Relaxed structures from a DFT study of CCHCHCHCC adsorbed on Rh(111)

They can include metastable forms and reference structures, such as a clean host or a free molecule. Learned potentials proposed many of the starting structures, and made any amorphous part.

A slab (C6H3Rh64), relaxed in rev-vdW-DF2 with the first 32 atoms held:
73
Lattice="10.7803 0 0 -5.3901 9.336 0 0 0 25" pbc="T T F"
Rh 0 1.556 6
Rh 2.695 1.556 6
Rh 5.39 1.556 6
Rh 8.085 1.556 6
Rh -1.347 3.89 6
Rh 1.347 3.89 6
Rh 4.043 3.89 6
Rh 6.738 3.89 6
Rh -2.695 6.224 6
Rh 0 6.224 6
Rh 2.695 6.224 6
Rh 5.39 6.224 6
Rh -4.043 8.558 6
Rh -1.348 8.558 6
Rh 1.348 8.558 6
Rh 4.043 8.558 6
Rh 1.347 0.778 8.2
Rh 4.043 0.778 8.2
Rh 6.738 0.778 8.2
Rh 9.433 0.778 8.2
Rh 0 3.112 8.2
Rh 2.695 3.112 8.2
Rh 5.39 3.112 8.2
Rh 8.085 3.112 8.2
Rh -1.347 5.446 8.2
Rh 1.347 5.446 8.2
Rh 4.043 5.446 8.2
Rh 6.738 5.446 8.2
Rh -2.695 7.78 8.2
Rh 0 7.78 8.2
Rh 2.695 7.78 8.2
Rh 5.39 7.78 8.2
Rh 2.688 0.004 10.348
Rh 8.079 0.005 10.378
Rh 10.768 0.008 10.36
Rh -1.345 2.333 10.37
Rh 1.334 2.341 10.36
Rh 4.048 2.328 10.37
Rh 6.748 2.325 10.369
Rh -2.682 4.663 10.369
Rh -0.007 4.671 10.377
Rh 2.689 4.67 10.357
Rh 5.398 4.664 10.351
Rh -4.035 7 10.371
Rh -1.356 7.022 10.384
Rh 1.333 7.01 10.362
Rh 4.038 7.006 10.356
Rh -0.021 9.333 10.384
Rh 5.434 1.58 12.533
Rh 2.726 1.704 12.548
Rh 4.057 3.927 12.531
Rh 6.71 3.906 12.523
Rh 1.368 3.963 12.527
Rh -2.694 6.174 12.533
Rh 2.67 6.238 12.523
Rh 5.365 6.194 12.531
Rh -0.027 6.252 12.547
Rh -4.156 8.458 12.549
Rh 3.989 8.504 12.527
Rh 1.31 8.567 12.547
Rh 8.089 1.546 12.632
Rh -1.337 3.892 12.632
Rh 0.077 1.512 12.653
Rh -1.391 8.583 12.695
C 2.521 0.102 13.707
C -1.263 2.285 13.868
C 1.364 0.765 14.219
C -1.202 2.251 15.268
C 0.973 0.992 15.552
H 8.76 2.727 15.82
C -0.171 1.656 16.01
H 1.65 0.601 16.319
H -0.275 1.718 17.096

A slab (C6H3Rh64), relaxed in rev-vdW-DF2 with the first 32 atoms held:
73
Lattice="10.7803 0 0 -5.3901 9.336 0 0 0 25" pbc="T T F"
Rh 0 1.556 6
Rh 2.695 1.556 6
Rh 5.39 1.556 6
Rh 8.085 1.556 6
Rh -1.347 3.89 6
Rh 1.347 3.89 6
Rh 4.043 3.89 6
Rh 6.738 3.89 6
Rh -2.695 6.224 6
Rh 0 6.224 6
Rh 2.695 6.224 6
Rh 5.39 6.224 6
Rh -4.043 8.558 6
Rh -1.348 8.558 6
Rh 1.348 8.558 6
Rh 4.043 8.558 6
Rh 1.347 0.778 8.2
Rh 4.043 0.778 8.2
Rh 6.738 0.778 8.2
Rh 9.433 0.778 8.2
Rh 0 3.112 8.2
Rh 2.695 3.112 8.2
Rh 5.39 3.112 8.2
Rh 8.085 3.112 8.2
Rh -1.347 5.446 8.2
Rh 1.347 5.446 8.2
Rh 4.043 5.446 8.2
Rh 6.738 5.446 8.2
Rh -2.695 7.78 8.2
Rh 0 7.78 8.2
Rh 2.695 7.78 8.2
Rh 5.39 7.78 8.2
Rh 2.704 0.002 10.361
Rh 1.345 2.324 10.371
Rh 4.036 2.319 10.372
Rh 6.724 2.338 10.362
Rh 9.426 2.342 10.357
Rh -2.704 4.706 10.407
Rh -0.01 4.674 10.376
Rh 2.684 4.667 10.362
Rh 5.382 4.668 10.36
Rh -4.035 7.002 10.381
Rh -1.356 7.007 10.36
Rh 1.341 7.007 10.353
Rh 4.04 7 10.365
Rh -0.002 9.333 10.373
Rh 2.68 9.332 10.378
Rh 5.39 9.332 10.365
Rh -0.058 1.585 12.52
Rh 5.408 1.609 12.536
Rh 8.07 1.562 12.523
Rh -1.364 3.879 12.53
Rh 1.333 3.885 12.534
Rh 4.01 3.867 12.533
Rh 6.713 3.884 12.527
Rh 2.717 6.189 12.531
Rh 5.339 6.19 12.528
Rh -4.142 8.533 12.542
Rh 4.017 8.567 12.524
Rh -0.001 6.175 12.575
Rh 1.427 8.589 12.637
Rh 2.658 1.582 12.662
Rh -1.345 8.557 12.661
Rh -2.788 6.166 12.834
C -2.77 9.326 13.803
C 0.281 7.785 13.948
C -0.889 7.195 14.229
C -3.584 8.517 14.649
C -1.985 6.513 14.829
C -3.284 7.106 14.886
H -4.368 8.969 15.266
H -1.79 5.6 15.398
H 6.735 6.545 15.435

A slab (C6H3Rh64), relaxed in rev-vdW-DF2 with the first 32 atoms held:
73
Lattice="10.7803 0 0 -5.3901 9.336 0 0 0 25" pbc="T T F"
Rh 0 1.556 6
Rh 2.695 1.556 6
Rh 5.39 1.556 6
Rh 8.085 1.556 6
Rh -1.347 3.89 6
Rh 1.347 3.89 6
Rh 4.043 3.89 6
Rh 6.738 3.89 6
Rh -2.695 6.224 6
Rh 0 6.224 6
Rh 2.695 6.224 6
Rh 5.39 6.224 6
Rh -4.043 8.558 6
Rh -1.348 8.558 6
Rh 1.348 8.558 6
Rh 4.043 8.558 6
Rh 1.347 0.778 8.2
Rh 4.043 0.778 8.2
Rh 6.738 0.778 8.2
Rh 9.433 0.778 8.2
Rh 0 3.112 8.2
Rh 2.695 3.112 8.2
Rh 5.39 3.112 8.2
Rh 8.085 3.112 8.2
Rh -1.347 5.446 8.2
Rh 1.347 5.446 8.2
Rh 4.043 5.446 8.2
Rh 6.738 5.446 8.2
Rh -2.695 7.78 8.2
Rh 0 7.78 8.2
Rh 2.695 7.78 8.2
Rh 5.39 7.78 8.2
Rh 4.034 2.341 10.35
Rh 1.344 7.001 10.35
Rh 2.692 0.005 10.358
Rh 5.391 0.006 10.366
Rh 8.077 0.018 10.399
Rh 10.766 0.016 10.362
Rh 1.34 2.342 10.362
Rh 6.743 2.325 10.396
Rh 9.424 2.336 10.373
Rh 0.002 4.663 10.366
Rh 2.69 4.671 10.364
Rh 5.399 4.665 10.357
Rh 8.086 4.656 10.363
Rh -4.046 7.008 10.359
Rh -1.346 7.005 10.36
Rh 4.038 7.019 10.359
Rh 2.715 1.562 12.528
Rh 1.393 3.924 12.533
Rh 4.055 3.892 12.525
Rh 6.708 3.954 12.534
Rh -2.695 6.234 12.529
Rh 5.387 6.234 12.523
Rh 0.006 6.252 12.524
Rh 2.695 6.251 12.523
Rh -1.393 8.545 12.526
Rh 4.078 8.524 12.536
Rh -4.045 8.562 12.53
Rh 0.078 1.535 12.598
Rh 5.35 1.578 12.615
Rh -1.334 3.98 12.599
Rh 1.334 8.533 12.612
Rh 8.057 1.545 12.879
C 6.566 0.692 13.919
C -1.054 2.51 13.858
C 8.81 2.013 14.727
C 6.334 0.59 15.307
H 5.423 0.066 15.614
C 8.373 1.793 15.999
C 7.173 1.105 16.281
H 8.984 2.165 16.826
H 6.893 0.971 17.328

A slab (C6H3Rh64), relaxed in rev-vdW-DF2 with the first 32 atoms held:
73
Lattice="10.7803 0 0 -5.3901 9.336 0 0 0 25" pbc="T T F"
Rh 0 1.556 6
Rh 2.695 1.556 6
Rh 5.39 1.556 6
Rh 8.085 1.556 6
Rh -1.347 3.89 6
Rh 1.347 3.89 6
Rh 4.043 3.89 6
Rh 6.738 3.89 6
Rh -2.695 6.224 6
Rh 0 6.224 6
Rh 2.695 6.224 6
Rh 5.39 6.224 6
Rh -4.043 8.558 6
Rh -1.348 8.558 6
Rh 1.348 8.558 6
Rh 4.043 8.558 6
Rh 1.347 0.778 8.2
Rh 4.043 0.778 8.2
Rh 6.738 0.778 8.2
Rh 9.433 0.778 8.2
Rh 0 3.112 8.2
Rh 2.695 3.112 8.2
Rh 5.39 3.112 8.2
Rh 8.085 3.112 8.2
Rh -1.347 5.446 8.2
Rh 1.347 5.446 8.2
Rh 4.043 5.446 8.2
Rh 6.738 5.446 8.2
Rh -2.695 7.78 8.2
Rh 0 7.78 8.2
Rh 2.695 7.78 8.2
Rh 5.39 7.78 8.2
Rh 10.771 0.005 10.346
Rh 5.382 4.681 10.35
Rh 2.686 0.023 10.381
Rh 5.389 0.001 10.37
Rh -1.344 2.335 10.362
Rh 1.345 2.331 10.381
Rh 4.01 2.325 10.398
Rh 6.735 2.329 10.357
Rh -2.692 4.667 10.362
Rh 0.01 4.661 10.373
Rh 2.695 4.675 10.35
Rh -4.049 7.014 10.367
Rh -1.344 7.007 10.357
Rh 1.356 6.994 10.369
Rh 4.046 6.999 10.391
Rh 2.708 9.327 10.381
Rh 5.417 1.544 12.538
Rh 8.049 1.574 12.524
Rh -1.367 3.895 12.529
Rh 6.748 3.891 12.53
Rh -2.684 6.216 12.528
Rh -0.037 6.241 12.521
Rh 5.431 6.2 12.521
Rh -1.313 8.543 12.533
Rh 1.353 8.547 12.545
Rh -0.048 1.606 12.597
Rh 1.315 3.877 12.568
Rh 4.125 3.87 12.568
Rh -3.996 8.506 12.556
Rh 2.677 6.257 12.665
Rh 3.988 8.537 12.664
Rh 2.776 1.538 12.819
C 2.77 4.652 13.777
C 5.379 9.198 13.844
C 0.868 0.832 14.236
C 2.038 3.751 14.607
C 2.708 2.439 14.813
C 2.086 1.158 14.888
H 3.705 2.496 15.262
H 1.256 4.08 15.304
H 2.59 0.362 15.447

A slab (C6H3Rh64), relaxed in rev-vdW-DF2 with the first 32 atoms held:
73
Lattice="10.7803 0 0 -5.3901 9.336 0 0 0 25" pbc="T T F"
Rh 0 1.556 6
Rh 2.695 1.556 6
Rh 5.39 1.556 6
Rh 8.085 1.556 6
Rh -1.347 3.89 6
Rh 1.347 3.89 6
Rh 4.043 3.89 6
Rh 6.738 3.89 6
Rh -2.695 6.224 6
Rh 0 6.224 6
Rh 2.695 6.224 6
Rh 5.39 6.224 6
Rh -4.043 8.558 6
Rh -1.348 8.558 6
Rh 1.348 8.558 6
Rh 4.043 8.558 6
Rh 1.347 0.778 8.2
Rh 4.043 0.778 8.2
Rh 6.738 0.778 8.2
Rh 9.433 0.778 8.2
Rh 0 3.112 8.2
Rh 2.695 3.112 8.2
Rh 5.39 3.112 8.2
Rh 8.085 3.112 8.2
Rh -1.347 5.446 8.2
Rh 1.347 5.446 8.2
Rh 4.043 5.446 8.2
Rh 6.738 5.446 8.2
Rh -2.695 7.78 8.2
Rh 0 7.78 8.2
Rh 2.695 7.78 8.2
Rh 5.39 7.78 8.2
Rh -0.004 4.668 10.347
Rh 4.033 7.005 10.347
Rh -0.004 0.021 10.39
Rh 2.693 0.001 10.367
Rh -1.344 2.333 10.382
Rh 1.336 2.327 10.358
Rh 4.037 2.339 10.362
Rh 6.735 2.336 10.361
Rh -2.698 4.672 10.356
Rh 2.693 4.676 10.356
Rh 5.387 4.679 10.359
Rh -4.045 7.017 10.361
Rh -1.339 6.991 10.378
Rh 1.342 6.992 10.382
Rh 0.003 9.333 10.364
Rh 2.698 9.334 10.371
Rh 2.699 1.53 12.533
Rh 5.37 1.547 12.528
Rh 1.498 3.839 12.53
Rh 4.081 3.904 12.539
Rh 6.698 3.898 12.529
Rh -2.748 6.251 12.522
Rh 2.741 6.267 12.522
Rh 5.382 6.258 12.523
Rh -1.346 8.543 12.536
Rh 1.302 8.528 12.539
Rh -4.01 8.574 12.546
Rh 7.994 1.545 12.623
Rh -1.479 3.897 12.552
Rh 4.06 8.566 12.617
Rh 0 6.214 12.678
Rh -0.029 1.65 12.822
C 0.095 4.531 13.699
C 9.385 0.702 13.906
C -0.317 3.318 14.284
C 8.958 0.873 15.226
H 8.309 0.099 15.648
C -0.739 3.067 15.608
C 9.335 1.954 16.041
H -0.553 3.869 16.33
H 8.99 1.945 17.077
